Relaxed structures: P-3m1 Ge2Sb2Te5(0001) on P4/nmm LaOF(101)

2 cells of Ge2Sb2Te5(0001) on 1 of LaOF(101), with [11-20] along [010]; the film is strained by −3.7% and −4.3% in the plane and +4.1% along its normal. The learned potential PET-MAD placed the film on the substrate, for up to three pairs of terminations. DFT then relaxed up to 6 Å on each side of the interface, with the rest of the substrate held and the rest of the film rigid, and the same atoms of each slab alone.

The interface (12 F, 8 Ge, 12 La, 12 O, 8 Sb and 20 Te atoms), relaxed in r2SCAN+rVV10:
72
Lattice="4.0587 0 0 0 7.0767 0 0 0 67.2" pbc="T T F"
O 2.03 1.323 6.843
F 0.004 4.91 6.859
La 0.003 0.354 7.525
La 2.028 3.521 7.732
O 0.001 2.499 8.483
F 2.031 6.055 8.515
F 0.003 0.146 10.086
O 2.029 3.666 10.101
La 0 2.652 10.836
La 2.026 5.861 11.055
F 2.029 1.304 11.783
O 0 4.842 11.783
F 0 2.468 13.446
O 2.029 6.006 13.446
La 0 4.979 14.165
La 2.029 1.121 14.389
O 0 0.093 15.108
F 2.029 3.632 15.108
O 2.029 1.257 16.77
F 0 4.796 16.77
La 0 0.23 17.49
La 2.029 3.449 17.713
O 0 2.421 18.433
F 2.029 5.96 18.433
F 0 0.047 20.095
O 2.029 3.585 20.095
La 4.057 2.558 20.823
La 2.029 5.778 21.035
F 2.03 1.205 21.785
O 0 4.758 21.775
F 0.001 2.361 23.359
O 2.03 5.931 23.399
La 4.058 4.898 24.137
La 2.03 1.007 24.329
F 2.03 3.497 24.929
O 0 0.039 25.009
Te 0.006 2.342 27.545
Te 2.036 5.871 27.539
Sb 2.035 1.149 29.342
Sb 0.006 4.689 29.307
Te 2.035 3.511 31.415
Te 0.006 7.06 31.408
Ge 0.003 2.341 33.141
Ge 2.033 5.879 33.141
Te 2.036 1.162 34.926
Te 0.007 4.7 34.926
Ge 2.031 3.521 36.713
Ge 0.001 7.059 36.713
Te 0.004 2.339 38.436
Te 2.033 5.878 38.436
Sb 2.033 1.156 40.548
Sb 0.004 4.695 40.548
Te 2.037 3.51 42.325
Te 0.008 7.049 42.325
Te 0.007 2.349 45.565
Te 2.036 5.887 45.565
Sb 2.035 1.168 47.345
Sb 0.005 4.706 47.345
Te 2.036 3.522 49.464
Te 0.007 7.06 49.464
Ge 0.003 2.341 51.184
Ge 2.033 5.879 51.184
Te 2.036 1.162 52.97
Te 0.007 4.7 52.97
Ge 2.031 3.521 54.756
Ge 0.001 7.059 54.756
Te 0.006 2.336 56.476
Te 2.035 5.874 56.476
Sb 2.036 1.152 58.58
Sb 0.007 4.69 58.58
Te 2.039 3.504 60.362
Te 0.01 7.042 60.362

The strained slab of P-3m1 Ge2Sb2Te5(0001) alone (8 Ge, 8 Sb and 20 Te atoms), relaxed in r2SCAN+rVV10:
36
Lattice="4.0587 0 0 0 7.0767 0 0 0 46.08" pbc="T T F"
Te 0.009 2.353 6.636
Te 2.038 5.89 6.638
Sb 2.038 1.163 8.414
Sb 0.008 4.701 8.415
Te 2.037 3.523 10.499
Te 0.008 7.061 10.499
Ge 0.004 2.338 12.235
Ge 2.033 5.877 12.235
Te 2.036 1.16 14.021
Te 0.007 4.698 14.021
Ge 2.031 3.519 15.807
Ge 0.002 7.057 15.807
Te 0.004 2.337 17.53
Te 2.033 5.875 17.53
Sb 2.033 1.154 19.642
Sb 0.004 4.693 19.642
Te 2.037 3.508 21.42
Te 0.008 7.047 21.42
Te 0.007 2.347 24.66
Te 2.036 5.885 24.66
Sb 2.035 1.166 26.439
Sb 0.006 4.704 26.439
Te 2.037 3.52 28.559
Te 0.007 7.058 28.559
Ge 0.004 2.338 30.278
Ge 2.033 5.877 30.278
Te 2.036 1.16 32.064
Te 0.007 4.698 32.064
Ge 2.031 3.519 33.851
Ge 0.002 7.057 33.851
Te 0.006 2.334 35.571
Te 2.035 5.872 35.571
Sb 2.037 1.15 37.674
Sb 0.007 4.688 37.674
Te 2.039 3.502 39.457
Te 0.01 7.04 39.457
